Relaxed surfaces of YCo (Cmcm)

Miller indices refer to the conventional cell with roughly a = 4.1 Å, b = 10.4 Å, c = 3.8 Å. A slab's termination, or an adsorbate's site, needn't be the most stable one. Unless it was free, the lattice is the bulk crystal's, which may come from another functional.

A (010) slab (8 Co and 8 Y atoms), relaxed in RPBE:
16
Lattice="3.9719 0 0 0 8.2641 0 0 0 23.4595" pbc="T T F"
Y 2.979 2.092 7.65
Y 2.979 6.224 7.65
Co 0.993 0.027 8.626
Co 0.993 4.159 8.626
Co 2.979 0.029 9.66
Co 2.979 4.161 9.66
Y 0.993 2.094 10.601
Y 0.993 6.226 10.601
Y 2.979 0.034 12.858
Y 2.979 4.166 12.858
Co 0.993 2.099 13.8
Co 0.993 6.231 13.8
Co 2.979 2.101 14.833
Co 2.979 6.233 14.833
Y 0.993 0.036 15.81
Y 0.993 4.168 15.81

A (010) slab with C added as an adsorbate (1 C, 16 Co and 16 Y atoms, net moment 1.4 μB), relaxed in RPBE with the first 16 atoms held:
33
Lattice="7.9437 0 0 0 8.2641 0 0 0 23.4595" pbc="T T F"
Y 2.979 2.092 6.4
Y 6.951 2.092 6.4
Y 2.979 6.224 6.4
Y 6.951 6.224 6.4
Co 0.993 0.027 7.376
Co 4.965 0.027 7.376
Co 0.993 4.159 7.376
Co 4.965 4.159 7.376
Co 2.979 0.029 8.41
Co 6.951 0.029 8.41
Co 2.979 4.161 8.41
Co 6.951 4.161 8.41
Y 0.993 2.094 9.351
Y 4.965 2.094 9.351
Y 0.993 6.226 9.351
Y 4.965 6.226 9.351
Y 2.96 4.254 11.686
Y 6.969 4.254 11.686
Y 2.957 8.204 11.685
Y 6.972 8.204 11.685
Co 0.993 6.224 12.14
Co 0.993 2.096 12.597
Co 4.965 2.097 12.597
Co 4.965 6.229 12.805
Co 2.986 2.099 13.61
Co 6.943 2.099 13.61
Co 2.863 6.233 13.856
Co 7.066 6.233 13.856
C 0.993 6.236 13.98
Y 4.965 0.053 14.645
Y 4.965 4.151 14.645
Y 0.993 0.225 14.737
Y 0.993 3.98 14.732

A (010) slab with C added as an adsorbate (1 C, 16 Co and 16 Y atoms, net moment 0.1 μB), relaxed in RPBE with the first 16 atoms held:
33
Lattice="7.9437 0 0 0 8.2641 0 0 0 23.4595" pbc="T T F"
Y 2.979 2.092 6.4
Y 6.951 2.092 6.4
Y 2.979 6.224 6.4
Y 6.951 6.224 6.4
Co 0.993 0.027 7.376
Co 4.965 0.027 7.376
Co 0.993 4.159 7.376
Co 4.965 4.159 7.376
Co 2.979 0.029 8.41
Co 6.951 0.029 8.41
Co 2.979 4.161 8.41
Co 6.951 4.161 8.41
Y 0.993 2.094 9.351
Y 4.965 2.094 9.351
Y 0.993 6.226 9.351
Y 4.965 6.226 9.351
Y 2.979 0.033 11.629
Y 6.951 0.03 11.601
Y 6.951 4.169 11.564
Y 2.979 4.169 11.665
Co 1.005 2.168 12.55
Co 4.953 2.168 12.55
Co 1 6.163 12.544
Co 4.957 6.163 12.544
Co 6.951 2.136 13.543
Co 6.951 6.195 13.547
Co 2.979 1.824 13.712
Co 2.979 6.501 13.705
C 2.979 0.03 14.231
Y 0.958 4.167 14.533
Y 5 4.167 14.533
Y 0.733 0.032 14.657
Y 5.224 0.032 14.657

A (010) slab (16 Co and 16 Y atoms), relaxed in RPBE with the first 16 atoms held:
32
Lattice="7.9437 0 0 0 8.2641 0 0 0 23.4595" pbc="T T F"
Y 2.979 2.092 6.4
Y 6.951 2.092 6.4
Y 2.979 6.224 6.4
Y 6.951 6.224 6.4
Co 0.993 0.027 7.376
Co 4.965 0.027 7.376
Co 0.993 4.159 7.376
Co 4.965 4.159 7.376
Co 2.979 0.029 8.41
Co 6.951 0.029 8.41
Co 2.979 4.161 8.41
Co 6.951 4.161 8.41
Y 0.993 2.094 9.351
Y 4.965 2.094 9.351
Y 0.993 6.226 9.351
Y 4.965 6.226 9.351
Y 2.973 0.03 11.608
Y 6.957 0.03 11.608
Y 2.973 4.168 11.608
Y 6.956 4.168 11.608
Co 4.965 2.097 12.549
Co 4.965 6.229 12.544
Co 0.993 2.096 12.552
Co 0.993 6.229 12.556
Co 2.98 2.101 13.588
Co 6.949 2.101 13.588
Co 2.981 6.233 13.59
Co 6.948 6.233 13.59
Y 0.993 0.036 14.563
Y 4.965 0.025 14.557
Y 0.993 4.163 14.563
Y 4.965 4.175 14.557

A (010) slab with O added as an adsorbate (16 Co, 1 O and 16 Y atoms, net moment 0.4 μB), relaxed in RPBE with the first 16 atoms held:
33
Lattice="7.9437 0 0 0 8.2641 0 0 0 23.4595" pbc="T T F"
Y 2.979 2.092 6.4
Y 6.951 2.092 6.4
Y 2.979 6.224 6.4
Y 6.951 6.224 6.4
Co 0.993 0.027 7.376
Co 4.965 0.027 7.376
Co 0.993 4.159 7.376
Co 4.965 4.159 7.376
Co 2.979 0.029 8.41
Co 6.951 0.029 8.41
Co 2.979 4.161 8.41
Co 6.951 4.161 8.41
Y 0.993 2.094 9.351
Y 4.965 2.094 9.351
Y 0.993 6.226 9.351
Y 4.965 6.226 9.351
Y 2.979 0.029 11.589
Y 2.979 4.185 11.59
Y 6.951 4.167 11.592
Y 6.951 0.034 11.656
Co 0.983 2.104 12.528
Co 4.975 2.104 12.528
Co 0.988 6.216 12.536
Co 4.97 6.216 12.536
Co 2.979 2.21 13.496
Co 6.951 2.163 13.567
Co 6.951 6.246 13.587
Co 2.979 6.329 13.624
Y 0.958 4.161 14.509
Y 5 4.161 14.509
Y 1.124 0.069 14.691
Y 4.834 0.069 14.691
O 2.979 7.491 15.338

A (010) slab with O added as an adsorbate (16 Co, 1 O and 16 Y atoms, net moment 0.1 μB), relaxed in RPBE with the first 16 atoms held:
33
Lattice="7.9437 0 0 0 8.2641 0 0 0 23.4595" pbc="T T F"
Y 2.979 2.092 6.4
Y 6.951 2.092 6.4
Y 2.979 6.224 6.4
Y 6.951 6.224 6.4
Co 0.993 0.027 7.376
Co 4.965 0.027 7.376
Co 0.993 4.159 7.376
Co 4.965 4.159 7.376
Co 2.979 0.029 8.41
Co 6.951 0.029 8.41
Co 2.979 4.161 8.41
Co 6.951 4.161 8.41
Y 0.993 2.094 9.351
Y 4.965 2.094 9.351
Y 0.993 6.226 9.351
Y 4.965 6.226 9.351
Y 2.979 0.03 11.569
Y 6.951 0.03 11.597
Y 2.979 4.163 11.611
Y 6.951 4.162 11.689
Co 0.962 2.084 12.522
Co 4.995 2.084 12.522
Co 0.962 6.238 12.524
Co 4.996 6.238 12.524
Co 2.979 6.324 13.448
Co 2.979 2.003 13.455
Co 6.951 2.054 13.601
Co 6.951 6.27 13.597
Y 0.95 0.03 14.514
Y 5.008 0.03 14.514
Y 1.226 4.164 14.771
Y 4.732 4.164 14.771
O 2.979 4.148 15.861
